Relaxed point defects in ZnTeAl4As4 (I-4)

Each is one defect in a periodic cell, named by the atoms that it adds and removes. Nearby atoms may have rearranged, and its site needn't be the most stable one. Unless it was free, the lattice is the bulk crystal's, which may come from another functional.

One Zn vacancy (Al24As24Te6Zn5, net moment 0.5 μB), relaxed in r2SCAN:
59
Lattice="4.56 4.56 8.6558 -4.56 -4.56 8.6558 9.12 -9.12 17.3116" pbc="T T T"
As 0.918 -1.79 4.31
Zn 0 0 5.759
As 3.637 -2.77 7.202
As 1.785 0.93 7.211
Al 2.589 -0.977 8.498
Al -1.012 -2.602 8.83
As -2.85 -3.659 10.029
As 0.918 -1.786 10.095
Te 4.563 0.004 10.09
Al -2.003 -5.52 11.342
Al 1.956 -3.578 11.393
Zn 0 0 11.554
Al 5.536 -1.964 11.692
Al 3.56 1.994 11.668
As 5.49 -6.349 12.984
Te -0.024 -4.533 12.987
As 3.63 -2.771 12.984
As 1.784 0.92 12.996
Al 2.549 -1.005 14.308
Al 6.527 0.982 14.264
Zn 4.56 -4.56 14.421
Al 0.975 -6.514 14.565
Al -0.949 -2.545 14.636
As 2.769 -5.478 15.865
As 6.351 -3.642 15.865
Te 4.559 0.002 15.863
As 8.238 -7.464 15.978
As 0.882 -1.656 15.978
Al 7.169 -5.589 17.105
Al 1.951 -3.531 17.105
Al 3.579 -7.151 17.462
Al 5.541 -1.969 17.462
As 5.491 -6.346 18.739
Te 9.117 -4.564 18.746
As 3.629 -2.774 18.739
As 1.787 -8.199 18.757
As 7.333 -0.921 18.757
Al 2.604 -10.102 20.049
Al 6.563 -8.16 19.998
Zn 4.56 -4.56 20.181
Al 10.12 -6.554 20.324
Al 8.144 -2.596 20.348
Te 4.584 -9.147 21.643
As 8.202 -7.33 21.622
As 2.776 -5.486 21.634
As 6.344 -3.634 21.634
Al 7.153 -5.542 22.92
Al 11.131 -3.555 22.964
Al 3.585 -7.166 23.221
Al 5.509 -11.135 23.291
As 7.335 -10.05 24.523
As 5.483 -6.35 24.513
Te 9.121 -4.562 24.519
Al 6.531 -8.143 25.809
Zn 4.56 -4.56 25.963
Al 10.132 -6.518 26.142
As 11.97 -5.461 27.34
As 8.202 -7.334 27.406
As 7.336 -10.04 30.308
